Relaxed surfaces of Fe3B4 (Immm)

Miller indices refer to the conventional cell with roughly a = 2.9 Å, b = 3.0 Å, c = 12.7 Å. A slab's termination, or an adsorbate's site, needn't be the most stable one. Unless it was free, the lattice is the bulk crystal's, which may come from another functional.

A (112) slab with Cl added as an adsorbate (B80ClFe60, net moment 1.9 μB), relaxed in RPBE with the first 72 atoms held:
141
Lattice="8.3318 0 0 -0.1051 13.4229 0 0 0 22.8745" pbc="T T F"
B 1.114 2.224 5.866
B 5.28 2.224 5.866
B 1.061 8.935 5.866
B 5.227 8.935 5.866
Fe 3.223 2.554 6.048
Fe 7.389 2.554 6.048
B 2.068 5.87 6.03
B 6.234 5.87 6.03
Fe 3.17 9.265 6.048
Fe 7.336 9.265 6.048
B 2.015 12.581 6.03
B 6.181 12.581 6.03
B 2.105 0.822 6.251
B 6.271 0.822 6.251
B 2.052 7.534 6.251
B 6.218 7.534 6.251
B 3.216 4.645 6.44
B 7.382 4.645 6.44
Fe 4.107 6.659 6.446
Fe 8.273 6.659 6.446
B 3.164 11.357 6.44
B 7.33 11.357 6.44
Fe 4.055 13.371 6.446
Fe 8.221 13.371 6.446
Fe 1.125 4.163 6.552
Fe 5.291 4.163 6.552
Fe 1.072 10.875 6.552
Fe 5.238 10.875 6.552
B 3.154 1.408 7.759
B 7.32 1.408 7.759
B 3.101 8.119 7.759
B 7.267 8.119 7.759
Fe 1.102 1.887 7.948
Fe 5.268 1.887 7.948
B 0.005 5.217 7.928
B 4.171 5.217 7.928
Fe 1.049 8.599 7.948
Fe 5.215 8.599 7.948
B -0.047 11.929 7.928
B 4.119 11.929 7.928
Fe 2.072 6.059 8.307
Fe 6.238 6.059 8.307
Fe 2.02 12.77 8.307
Fe 6.186 12.77 8.307
B 0.06 0.173 8.488
B 4.226 0.173 8.488
Fe 3.161 3.514 8.472
Fe 7.327 3.514 8.472
B 0.007 6.884 8.488
B 4.173 6.884 8.488
Fe 3.109 10.225 8.472
Fe 7.275 10.225 8.472
B 1.09 3.961 8.593
B 5.256 3.961 8.593
B 1.038 10.672 8.593
B 5.203 10.672 8.593
B 1.119 0.793 9.788
B 5.285 0.793 9.788
B 1.067 7.505 9.788
B 5.233 7.505 9.788
Fe 3.207 1.261 9.925
Fe 7.373 1.261 9.925
B 2.138 4.594 9.905
B 6.303 4.594 9.905
Fe 3.155 7.972 9.925
Fe 7.321 7.972 9.925
B 2.085 11.306 9.905
B 6.251 11.306 9.905
Fe 0.053 5.419 10.187
Fe 4.218 5.419 10.187
Fe 0 12.131 10.187
Fe 4.166 12.131 10.187
Fe 1.114 2.868 10.44
Fe 1.064 9.579 10.444
Fe 5.281 2.867 10.453
B 2.137 6.243 10.471
B 6.298 6.246 10.465
Fe 5.233 9.578 10.451
B 2.086 12.956 10.47
B 6.241 12.956 10.469
B 3.198 3.321 10.607
B 7.367 3.329 10.591
B 3.152 10.043 10.583
B 7.316 10.043 10.587
B 3.248 0.177 11.775
B 7.411 0.16 11.763
B 3.183 6.888 11.779
B 7.352 6.874 11.768
Fe 1.177 0.613 11.91
Fe 5.333 0.615 11.924
B 0.104 3.953 11.879
B 4.269 3.958 11.887
Fe 1.105 7.323 11.904
Fe 5.287 7.329 11.905
B 0.041 10.663 11.884
B 4.207 10.666 11.883
Fe 2.2 4.766 12.078
Fe 6.363 4.785 12.053
Fe 2.134 11.485 12.073
Fe 6.299 11.497 12.071
Fe 7.408 2.237 12.428
B 0.1 5.613 12.439
B 4.27 5.639 12.434
Fe 3.164 8.948 12.417
Fe 7.334 8.952 12.424
B 0.045 12.323 12.442
B 4.2 12.329 12.446
Fe 3.253 2.237 12.491
B 1.187 2.725 12.613
B 5.34 2.725 12.622
B 1.116 9.43 12.617
B 5.28 9.43 12.616
Fe 3.151 6.693 13.831
Fe 7.314 6.68 13.808
Fe 7.253 13.389 13.814
Fe 0.161 4.181 13.941
Fe 4.343 4.258 13.914
B 1.062 6.191 13.941
B 5.229 6.222 13.927
Fe 0.095 10.868 13.947
B 5.175 12.905 13.882
Fe 3.051 13.377 13.853
Fe 4.246 10.873 13.957
B 0.985 12.893 13.961
B 2.197 3.305 14.095
B 6.388 3.314 14.096
B 2.157 10.006 14.128
B 6.332 10.016 14.129
Fe 1.048 1.581 14.301
Fe 5.299 1.572 14.335
B 2.225 4.972 14.349
B 6.358 4.978 14.329
Fe 1.042 8.28 14.315
Fe 5.235 8.292 14.341
B 6.29 11.677 14.337
B 2.132 11.662 14.358
B 7.364 1.907 14.523
B 3.178 8.64 14.504
B 7.334 8.62 14.507
B 3.127 1.899 14.704
Cl 4.015 1.927 16.371

A (112) slab with Cl added as an adsorbate (B80ClFe60, net moment 0.6 μB), relaxed in RPBE with the first 72 atoms held:
141
Lattice="8.3318 0 0 -0.1051 13.4229 0 0 0 22.8745" pbc="T T F"
B 1.114 2.224 5.866
B 5.28 2.224 5.866
B 1.061 8.935 5.866
B 5.227 8.935 5.866
Fe 3.223 2.554 6.048
Fe 7.389 2.554 6.048
B 2.068 5.87 6.03
B 6.234 5.87 6.03
Fe 3.17 9.265 6.048
Fe 7.336 9.265 6.048
B 2.015 12.581 6.03
B 6.181 12.581 6.03
B 2.105 0.822 6.251
B 6.271 0.822 6.251
B 2.052 7.534 6.251
B 6.218 7.534 6.251
B 3.216 4.645 6.44
B 7.382 4.645 6.44
Fe 4.107 6.659 6.446
Fe 8.273 6.659 6.446
B 3.164 11.357 6.44
B 7.33 11.357 6.44
Fe 4.055 13.371 6.446
Fe 8.221 13.371 6.446
Fe 1.125 4.163 6.552
Fe 5.291 4.163 6.552
Fe 1.072 10.875 6.552
Fe 5.238 10.875 6.552
B 3.154 1.408 7.759
B 7.32 1.408 7.759
B 3.101 8.119 7.759
B 7.267 8.119 7.759
Fe 1.102 1.887 7.948
Fe 5.268 1.887 7.948
B 0.005 5.217 7.928
B 4.171 5.217 7.928
Fe 1.049 8.599 7.948
Fe 5.215 8.599 7.948
B -0.047 11.929 7.928
B 4.119 11.929 7.928
Fe 2.072 6.059 8.307
Fe 6.238 6.059 8.307
Fe 2.02 12.77 8.307
Fe 6.186 12.77 8.307
B 0.06 0.173 8.488
B 4.226 0.173 8.488
Fe 3.161 3.514 8.472
Fe 7.327 3.514 8.472
B 0.007 6.884 8.488
B 4.173 6.884 8.488
Fe 3.109 10.225 8.472
Fe 7.275 10.225 8.472
B 1.09 3.961 8.593
B 5.256 3.961 8.593
B 1.038 10.672 8.593
B 5.203 10.672 8.593
B 1.119 0.793 9.788
B 5.285 0.793 9.788
B 1.067 7.505 9.788
B 5.233 7.505 9.788
Fe 3.207 1.261 9.925
Fe 7.373 1.261 9.925
B 2.138 4.594 9.905
B 6.303 4.594 9.905
Fe 3.155 7.972 9.925
Fe 7.321 7.972 9.925
B 2.085 11.306 9.905
B 6.251 11.306 9.905
Fe 0.053 5.419 10.187
Fe 4.218 5.419 10.187
Fe 0 12.131 10.187
Fe 4.166 12.131 10.187
Fe 5.285 2.869 10.445
Fe 1.062 9.579 10.449
Fe 5.235 9.578 10.443
Fe 1.12 2.863 10.455
B 2.127 6.243 10.469
B 6.302 6.246 10.474
B 2.078 12.956 10.465
B 6.252 12.957 10.471
B 3.204 3.331 10.589
B 7.374 3.333 10.587
B 3.152 10.043 10.582
B 7.318 10.045 10.582
B 3.236 0.157 11.772
B 7.406 0.167 11.785
B 3.182 6.875 11.768
B 7.353 6.883 11.787
Fe 1.174 0.605 11.914
Fe 5.323 0.609 11.905
B 0.096 3.962 11.889
B 4.263 3.952 11.885
Fe 1.116 7.331 11.909
Fe 5.268 7.324 11.907
B 0.037 10.671 11.883
B 4.21 10.666 11.876
Fe 2.189 4.783 12.075
Fe 6.355 4.778 12.077
Fe 2.131 11.493 12.06
Fe 6.304 11.492 12.076
Fe 3.221 2.236 12.428
Fe 7.391 2.236 12.418
B 4.259 5.613 12.448
Fe 3.167 8.961 12.423
Fe 7.333 8.95 12.413
B 0.102 5.624 12.458
B 0.054 12.332 12.457
B 4.198 12.32 12.452
B 1.168 2.723 12.614
B 5.338 2.719 12.618
B 5.285 9.431 12.61
B 1.12 9.458 12.616
Fe 3.142 6.702 13.821
Fe 7.318 6.701 13.841
Fe 3.083 13.385 13.824
Fe 7.257 13.406 13.843
Fe 4.324 4.164 13.948
B 1.06 6.215 13.942
B 5.228 6.195 13.943
Fe 0.073 10.876 13.942
Fe 4.285 10.857 13.936
B 1.026 12.874 13.892
B 5.161 12.892 13.948
Fe 0.137 4.168 13.969
B 2.219 3.308 14.135
B 6.379 3.306 14.123
B 6.331 10.02 14.113
B 2.158 10.072 14.052
Fe 1.126 1.569 14.328
Fe 5.258 1.572 14.315
B 2.183 4.972 14.34
Fe 1.082 8.307 14.341
Fe 5.211 8.294 14.315
B 6.321 11.686 14.349
B 6.378 4.975 14.353
B 3.225 1.914 14.51
B 7.4 1.94 14.501
B 3.178 8.683 14.495
B 7.351 8.656 14.498
B 2.027 11.683 14.797
Cl 2.177 11.8 16.61

A (112) slab with Cl added as an adsorbate (B80ClFe60, net moment 2.3 μB), relaxed in RPBE with the first 72 atoms held:
141
Lattice="8.3318 0 0 -0.1051 13.4229 0 0 0 22.8745" pbc="T T F"
B 1.114 2.224 5.866
B 5.28 2.224 5.866
B 1.061 8.935 5.866
B 5.227 8.935 5.866
Fe 3.223 2.554 6.048
Fe 7.389 2.554 6.048
B 2.068 5.87 6.03
B 6.234 5.87 6.03
Fe 3.17 9.265 6.048
Fe 7.336 9.265 6.048
B 2.015 12.581 6.03
B 6.181 12.581 6.03
B 2.105 0.822 6.251
B 6.271 0.822 6.251
B 2.052 7.534 6.251
B 6.218 7.534 6.251
B 3.216 4.645 6.44
B 7.382 4.645 6.44
Fe 4.107 6.659 6.446
Fe 8.273 6.659 6.446
B 3.164 11.357 6.44
B 7.33 11.357 6.44
Fe 4.055 13.371 6.446
Fe 8.221 13.371 6.446
Fe 1.125 4.163 6.552
Fe 5.291 4.163 6.552
Fe 1.072 10.875 6.552
Fe 5.238 10.875 6.552
B 3.154 1.408 7.759
B 7.32 1.408 7.759
B 3.101 8.119 7.759
B 7.267 8.119 7.759
Fe 1.102 1.887 7.948
Fe 5.268 1.887 7.948
B 0.005 5.217 7.928
B 4.171 5.217 7.928
Fe 1.049 8.599 7.948
Fe 5.215 8.599 7.948
B -0.047 11.929 7.928
B 4.119 11.929 7.928
Fe 2.072 6.059 8.307
Fe 6.238 6.059 8.307
Fe 2.02 12.77 8.307
Fe 6.186 12.77 8.307
B 0.06 0.173 8.488
B 4.226 0.173 8.488
Fe 3.161 3.514 8.472
Fe 7.327 3.514 8.472
B 0.007 6.884 8.488
B 4.173 6.884 8.488
Fe 3.109 10.225 8.472
Fe 7.275 10.225 8.472
B 1.09 3.961 8.593
B 5.256 3.961 8.593
B 1.038 10.672 8.593
B 5.203 10.672 8.593
B 1.119 0.793 9.788
B 5.285 0.793 9.788
B 1.067 7.505 9.788
B 5.233 7.505 9.788
Fe 3.207 1.261 9.925
Fe 7.373 1.261 9.925
B 2.138 4.594 9.905
B 6.303 4.594 9.905
Fe 3.155 7.972 9.925
Fe 7.321 7.972 9.925
B 2.085 11.306 9.905
B 6.251 11.306 9.905
Fe 0.053 5.419 10.187
Fe 4.218 5.419 10.187
Fe 0 12.131 10.187
Fe 4.166 12.131 10.187
Fe 5.28 2.865 10.445
Fe 1.068 9.576 10.449
Fe 5.232 9.577 10.443
Fe 1.123 2.859 10.461
B 2.133 6.246 10.471
B 6.301 6.244 10.469
B 2.068 12.961 10.481
B 6.254 12.955 10.472
B 3.205 3.336 10.583
B 7.375 3.333 10.578
B 3.151 10.043 10.59
B 7.32 10.045 10.587
B 3.243 0.165 11.766
B 7.418 0.174 11.777
B 3.179 6.877 11.787
B 7.347 6.879 11.783
Fe 5.33 0.61 11.904
B 0.098 3.946 11.885
B 4.268 3.965 11.882
Fe 1.111 7.323 11.904
Fe 5.27 7.325 11.901
B 0.049 10.666 11.887
B 4.211 10.658 11.884
Fe 1.177 0.628 11.975
Fe 2.198 4.781 12.064
Fe 6.365 4.78 12.065
Fe 2.141 11.487 12.058
Fe 6.308 11.484 12.076
Fe 3.228 2.237 12.402
Fe 7.381 2.239 12.405
B 0.099 5.62 12.442
Fe 3.171 8.948 12.431
Fe 7.336 8.95 12.423
B 4.216 12.319 12.439
B 4.267 5.619 12.453
B 0.058 12.329 12.453
B 1.164 2.703 12.65
B 5.342 2.729 12.603
B 1.12 9.428 12.618
B 5.286 9.428 12.62
Fe 3.146 6.671 13.826
Fe 7.314 6.682 13.823
Fe 3.115 13.398 13.792
Fe 7.268 13.402 13.824
Fe 4.326 4.149 13.939
Fe 0.146 4.17 13.91
B 1.055 6.187 13.932
B 5.219 6.192 13.938
Fe 4.284 10.879 13.948
B 1.019 12.92 13.936
B 5.182 12.903 13.942
Fe 0.1 10.883 13.956
B 2.205 3.296 14.069
B 6.387 3.314 14.118
B 2.174 10.013 14.12
B 6.337 10.013 14.126
Fe 5.277 1.575 14.307
B 2.184 4.951 14.347
B 6.368 4.973 14.346
Fe 1.059 8.281 14.347
Fe 5.219 8.282 14.325
B 2.141 11.681 14.331
B 6.333 11.682 14.35
B 7.371 1.93 14.46
B 3.276 1.954 14.459
B 3.167 8.61 14.508
B 7.339 8.628 14.507
Fe 1.11 1.549 14.62
Cl 1.022 1.536 16.787

A (112) slab with CO2H added as an adsorbate (B80CFe60HO2, net moment 1 μB), relaxed in RPBE with the first 72 atoms held:
144
Lattice="8.3318 0 0 -0.1051 13.4229 0 0 0 22.8745" pbc="T T F"
B 1.114 2.224 5.866
B 5.28 2.224 5.866
B 1.061 8.935 5.866
B 5.227 8.935 5.866
Fe 3.223 2.554 6.048
Fe 7.389 2.554 6.048
B 2.068 5.87 6.03
B 6.234 5.87 6.03
Fe 3.17 9.265 6.048
Fe 7.336 9.265 6.048
B 2.015 12.581 6.03
B 6.181 12.581 6.03
B 2.105 0.822 6.251
B 6.271 0.822 6.251
B 2.052 7.534 6.251
B 6.218 7.534 6.251
B 3.216 4.645 6.44
B 7.382 4.645 6.44
Fe 4.107 6.659 6.446
Fe 8.273 6.659 6.446
B 3.164 11.357 6.44
B 7.33 11.357 6.44
Fe 4.055 13.371 6.446
Fe 8.221 13.371 6.446
Fe 1.125 4.163 6.552
Fe 5.291 4.163 6.552
Fe 1.072 10.875 6.552
Fe 5.238 10.875 6.552
B 3.154 1.408 7.759
B 7.32 1.408 7.759
B 3.101 8.119 7.759
B 7.267 8.119 7.759
Fe 1.102 1.887 7.948
Fe 5.268 1.887 7.948
B 0.005 5.217 7.928
B 4.171 5.217 7.928
Fe 1.049 8.599 7.948
Fe 5.215 8.599 7.948
B -0.047 11.929 7.928
B 4.119 11.929 7.928
Fe 2.072 6.059 8.307
Fe 6.238 6.059 8.307
Fe 2.02 12.77 8.307
Fe 6.186 12.77 8.307
B 0.06 0.173 8.488
B 4.226 0.173 8.488
Fe 3.161 3.514 8.472
Fe 7.327 3.514 8.472
B 0.007 6.884 8.488
B 4.173 6.884 8.488
Fe 3.109 10.225 8.472
Fe 7.275 10.225 8.472
B 1.09 3.961 8.593
B 5.256 3.961 8.593
B 1.038 10.672 8.593
B 5.203 10.672 8.593
B 1.119 0.793 9.788
B 5.285 0.793 9.788
B 1.067 7.505 9.788
B 5.233 7.505 9.788
Fe 3.207 1.261 9.925
Fe 7.373 1.261 9.925
B 2.138 4.594 9.905
B 6.303 4.594 9.905
Fe 3.155 7.972 9.925
Fe 7.321 7.972 9.925
B 2.085 11.306 9.905
B 6.251 11.306 9.905
Fe 0.053 5.419 10.187
Fe 4.218 5.419 10.187
Fe 0 12.131 10.187
Fe 4.166 12.131 10.187
Fe 1.113 2.869 10.435
Fe 1.065 9.579 10.442
Fe 5.281 2.865 10.458
B 2.138 6.243 10.471
B 6.297 6.246 10.465
Fe 5.234 9.578 10.451
B 2.09 12.955 10.468
B 6.239 12.958 10.471
B 3.199 3.322 10.609
B 7.365 3.329 10.589
B 3.153 10.044 10.584
B 7.316 10.042 10.587
B 3.25 0.176 11.776
B 7.414 0.158 11.759
B 3.185 6.887 11.78
B 7.351 6.875 11.767
Fe 1.178 0.613 11.901
Fe 5.336 0.616 11.936
B 0.1 3.955 11.874
B 4.268 3.954 11.893
Fe 1.106 7.324 11.904
Fe 5.285 7.328 11.906
B 0.044 10.661 11.882
B 4.21 10.667 11.884
Fe 2.2 4.763 12.082
Fe 6.36 4.784 12.06
Fe 2.138 11.487 12.078
Fe 6.3 11.495 12.064
Fe 7.403 2.238 12.424
B 0.098 5.616 12.437
B 4.269 5.636 12.438
Fe 3.167 8.949 12.418
Fe 7.335 8.953 12.425
B 0.05 12.321 12.434
B 4.204 12.33 12.45
Fe 3.255 2.234 12.498
B 1.184 2.722 12.596
B 5.333 2.72 12.635
B 1.12 9.431 12.615
B 5.281 9.43 12.617
Fe 3.149 6.697 13.833
Fe 7.31 6.685 13.809
Fe 7.272 13.382 13.806
Fe 0.154 4.181 13.935
Fe 4.334 4.248 13.928
B 1.056 6.197 13.94
B 5.224 6.222 13.933
Fe 0.103 10.871 13.944
B 0.996 12.894 13.945
B 5.186 12.905 13.887
Fe 3.065 13.388 13.857
Fe 4.249 10.877 13.958
B 2.185 3.318 14.07
B 6.395 3.321 14.084
B 2.16 10.011 14.128
B 6.335 10.017 14.132
Fe 1.045 1.581 14.272
B 2.217 4.981 14.345
B 6.353 4.98 14.336
Fe 1.041 8.285 14.314
Fe 5.234 8.294 14.339
B 6.299 11.677 14.337
Fe 5.367 1.557 14.374
B 2.146 11.67 14.358
B 7.4 1.925 14.51
B 3.178 8.643 14.506
B 7.335 8.621 14.51
B 3.099 1.948 14.73
C 3.678 1.954 16.212
O 4.868 1.573 16.406
O 2.927 2.332 17.264
H 3.484 2.241 18.068

A (112) slab with CO2H added as an adsorbate (B80CFe60HO2, net moment 4 μB), relaxed in RPBE with the first 72 atoms held:
144
Lattice="8.3318 0 0 -0.1051 13.4229 0 0 0 22.8745" pbc="T T F"
B 1.114 2.224 5.866
B 5.28 2.224 5.866
B 1.061 8.935 5.866
B 5.227 8.935 5.866
Fe 3.223 2.554 6.048
Fe 7.389 2.554 6.048
B 2.068 5.87 6.03
B 6.234 5.87 6.03
Fe 3.17 9.265 6.048
Fe 7.336 9.265 6.048
B 2.015 12.581 6.03
B 6.181 12.581 6.03
B 2.105 0.822 6.251
B 6.271 0.822 6.251
B 2.052 7.534 6.251
B 6.218 7.534 6.251
B 3.216 4.645 6.44
B 7.382 4.645 6.44
Fe 4.107 6.659 6.446
Fe 8.273 6.659 6.446
B 3.164 11.357 6.44
B 7.33 11.357 6.44
Fe 4.055 13.371 6.446
Fe 8.221 13.371 6.446
Fe 1.125 4.163 6.552
Fe 5.291 4.163 6.552
Fe 1.072 10.875 6.552
Fe 5.238 10.875 6.552
B 3.154 1.408 7.759
B 7.32 1.408 7.759
B 3.101 8.119 7.759
B 7.267 8.119 7.759
Fe 1.102 1.887 7.948
Fe 5.268 1.887 7.948
B 0.005 5.217 7.928
B 4.171 5.217 7.928
Fe 1.049 8.599 7.948
Fe 5.215 8.599 7.948
B -0.047 11.929 7.928
B 4.119 11.929 7.928
Fe 2.072 6.059 8.307
Fe 6.238 6.059 8.307
Fe 2.02 12.77 8.307
Fe 6.186 12.77 8.307
B 0.06 0.173 8.488
B 4.226 0.173 8.488
Fe 3.161 3.514 8.472
Fe 7.327 3.514 8.472
B 0.007 6.884 8.488
B 4.173 6.884 8.488
Fe 3.109 10.225 8.472
Fe 7.275 10.225 8.472
B 1.09 3.961 8.593
B 5.256 3.961 8.593
B 1.038 10.672 8.593
B 5.203 10.672 8.593
B 1.119 0.793 9.788
B 5.285 0.793 9.788
B 1.067 7.505 9.788
B 5.233 7.505 9.788
Fe 3.207 1.261 9.925
Fe 7.373 1.261 9.925
B 2.138 4.594 9.905
B 6.303 4.594 9.905
Fe 3.155 7.972 9.925
Fe 7.321 7.972 9.925
B 2.085 11.306 9.905
B 6.251 11.306 9.905
Fe 0.053 5.419 10.187
Fe 4.218 5.419 10.187
Fe 0 12.131 10.187
Fe 4.166 12.131 10.187
Fe 1.117 2.866 10.447
Fe 5.282 2.868 10.443
Fe 5.223 9.579 10.44
B 2.133 6.248 10.472
B 6.304 6.244 10.469
Fe 1.059 9.578 10.451
B 2.08 12.959 10.463
B 6.251 12.955 10.471
B 3.202 3.334 10.589
B 7.371 3.334 10.584
B 3.144 10.039 10.59
B 7.308 10.031 10.613
B 3.239 0.164 11.767
B 7.401 0.174 11.781
B 3.183 6.869 11.786
B 7.357 6.885 11.777
Fe 1.172 0.618 11.904
Fe 5.326 0.612 11.902
B 0.097 3.955 11.885
B 4.26 3.952 11.884
Fe 1.099 7.323 11.92
Fe 5.286 7.317 11.901
B 0.047 10.668 11.892
B 4.209 10.665 11.878
Fe 2.191 4.78 12.047
Fe 6.361 4.773 12.068
Fe 2.144 11.499 12.051
Fe 6.307 11.474 12.078
Fe 3.225 2.242 12.426
Fe 7.385 2.235 12.419
Fe 3.18 8.945 12.431
B 0.049 12.348 12.436
B 4.214 12.329 12.437
B 0.092 5.616 12.453
B 4.267 5.61 12.457
Fe 7.364 8.952 12.512
B 1.17 2.714 12.611
B 5.338 2.72 12.616
B 1.118 9.449 12.621
B 5.299 9.439 12.6
Fe 3.145 6.643 13.845
Fe 3.107 13.394 13.806
Fe 7.265 13.4 13.835
Fe 0.151 4.161 13.947
B 1.065 6.205 13.92
Fe 7.287 6.681 13.853
Fe 4.269 10.902 13.928
Fe 0.155 10.967 13.921
B 1.016 12.933 13.92
B 5.177 12.907 13.941
Fe 4.322 4.157 13.957
B 5.224 6.199 13.951
B 2.219 3.295 14.116
B 6.386 3.298 14.126
B 2.174 10.036 14.097
B 6.295 10.027 14.078
Fe 1.126 1.576 14.335
Fe 5.27 1.572 14.316
B 2.178 4.956 14.33
Fe 1.197 8.274 14.31
Fe 5.175 8.297 14.265
B 2.161 11.7 14.331
B 6.36 4.956 14.353
B 6.337 11.685 14.351
B 3.225 1.904 14.509
B 7.4 1.923 14.505
B 3.173 8.612 14.515
B 7.184 8.622 14.784
C 0.581 8.378 16.07
O 7.637 8.694 16.208
H 2.117 8.002 17.052
O 1.185 8.218 17.246

A (112) slab with CO2H added as an adsorbate (B80CFe60HO2, net moment 1.2 μB), relaxed in RPBE with the first 72 atoms held:
144
Lattice="8.3318 0 0 -0.1051 13.4229 0 0 0 22.8745" pbc="T T F"
B 1.114 2.224 5.866
B 5.28 2.224 5.866
B 1.061 8.935 5.866
B 5.227 8.935 5.866
Fe 3.223 2.554 6.048
Fe 7.389 2.554 6.048
B 2.068 5.87 6.03
B 6.234 5.87 6.03
Fe 3.17 9.265 6.048
Fe 7.336 9.265 6.048
B 2.015 12.581 6.03
B 6.181 12.581 6.03
B 2.105 0.822 6.251
B 6.271 0.822 6.251
B 2.052 7.534 6.251
B 6.218 7.534 6.251
B 3.216 4.645 6.44
B 7.382 4.645 6.44
Fe 4.107 6.659 6.446
Fe 8.273 6.659 6.446
B 3.164 11.357 6.44
B 7.33 11.357 6.44
Fe 4.055 13.371 6.446
Fe 8.221 13.371 6.446
Fe 1.125 4.163 6.552
Fe 5.291 4.163 6.552
Fe 1.072 10.875 6.552
Fe 5.238 10.875 6.552
B 3.154 1.408 7.759
B 7.32 1.408 7.759
B 3.101 8.119 7.759
B 7.267 8.119 7.759
Fe 1.102 1.887 7.948
Fe 5.268 1.887 7.948
B 0.005 5.217 7.928
B 4.171 5.217 7.928
Fe 1.049 8.599 7.948
Fe 5.215 8.599 7.948
B -0.047 11.929 7.928
B 4.119 11.929 7.928
Fe 2.072 6.059 8.307
Fe 6.238 6.059 8.307
Fe 2.02 12.77 8.307
Fe 6.186 12.77 8.307
B 0.06 0.173 8.488
B 4.226 0.173 8.488
Fe 3.161 3.514 8.472
Fe 7.327 3.514 8.472
B 0.007 6.884 8.488
B 4.173 6.884 8.488
Fe 3.109 10.225 8.472
Fe 7.275 10.225 8.472
B 1.09 3.961 8.593
B 5.256 3.961 8.593
B 1.038 10.672 8.593
B 5.203 10.672 8.593
B 1.119 0.793 9.788
B 5.285 0.793 9.788
B 1.067 7.505 9.788
B 5.233 7.505 9.788
Fe 3.207 1.261 9.925
Fe 7.373 1.261 9.925
B 2.138 4.594 9.905
B 6.303 4.594 9.905
Fe 3.155 7.972 9.925
Fe 7.321 7.972 9.925
B 2.085 11.306 9.905
B 6.251 11.306 9.905
Fe 0.053 5.419 10.187
Fe 4.218 5.419 10.187
Fe 0 12.131 10.187
Fe 4.166 12.131 10.187
Fe 1.118 2.867 10.443
Fe 1.063 9.581 10.438
Fe 5.285 2.865 10.45
B 2.141 6.246 10.469
B 6.291 6.244 10.471
Fe 5.225 9.576 10.456
B 2.086 12.954 10.471
B 6.244 12.957 10.465
B 3.205 3.331 10.585
B 7.369 3.331 10.586
B 3.146 10.034 10.61
B 7.312 10.04 10.588
B 3.237 0.176 11.779
B 7.403 0.164 11.767
B 3.199 6.889 11.777
B 7.361 6.87 11.756
Fe 1.158 0.612 11.904
Fe 5.338 0.617 11.907
B 0.096 3.95 11.881
B 4.261 3.957 11.884
Fe 1.127 7.324 11.902
Fe 5.283 7.33 11.939
B 0.047 10.667 11.873
B 4.215 10.664 11.895
Fe 2.19 4.776 12.074
Fe 6.352 4.782 12.07
Fe 2.148 11.475 12.083
Fe 6.306 11.496 12.058
Fe 3.219 2.237 12.418
Fe 7.388 2.242 12.424
B 0.103 5.609 12.433
Fe 7.351 8.949 12.423
B 0.045 12.327 12.437
B 4.217 12.348 12.438
B 4.257 5.617 12.451
Fe 3.201 8.946 12.5
B 1.171 2.72 12.616
B 5.334 2.719 12.616
B 1.13 9.435 12.595
B 5.281 9.43 12.636
Fe 7.325 6.671 13.804
Fe 3.097 13.409 13.832
Fe 7.257 13.396 13.81
Fe 0.153 4.16 13.943
B 1.049 6.182 13.945
B 5.239 6.193 13.886
Fe 3.117 6.678 13.857
Fe 0.102 10.89 13.935
Fe 4.282 10.962 13.926
B 1.002 12.91 13.94
B 5.171 12.933 13.934
Fe 4.302 4.163 13.962
B 2.212 3.299 14.128
B 6.388 3.306 14.13
B 2.13 10.03 14.072
B 6.341 10.031 14.078
Fe 1.094 1.573 14.314
Fe 5.288 1.582 14.342
B 6.352 4.965 14.337
Fe 0.995 8.292 14.262
B 2.164 11.694 14.343
B 6.299 11.69 14.335
B 2.197 4.958 14.358
Fe 5.317 8.265 14.388
B 3.232 1.933 14.505
B 7.388 1.91 14.509
B 7.355 8.642 14.512
B 3.044 8.657 14.73
C 3.651 8.705 16.208
O 4.824 8.278 16.394
H 2.116 9.466 17.005
O 2.999 9.164 17.294
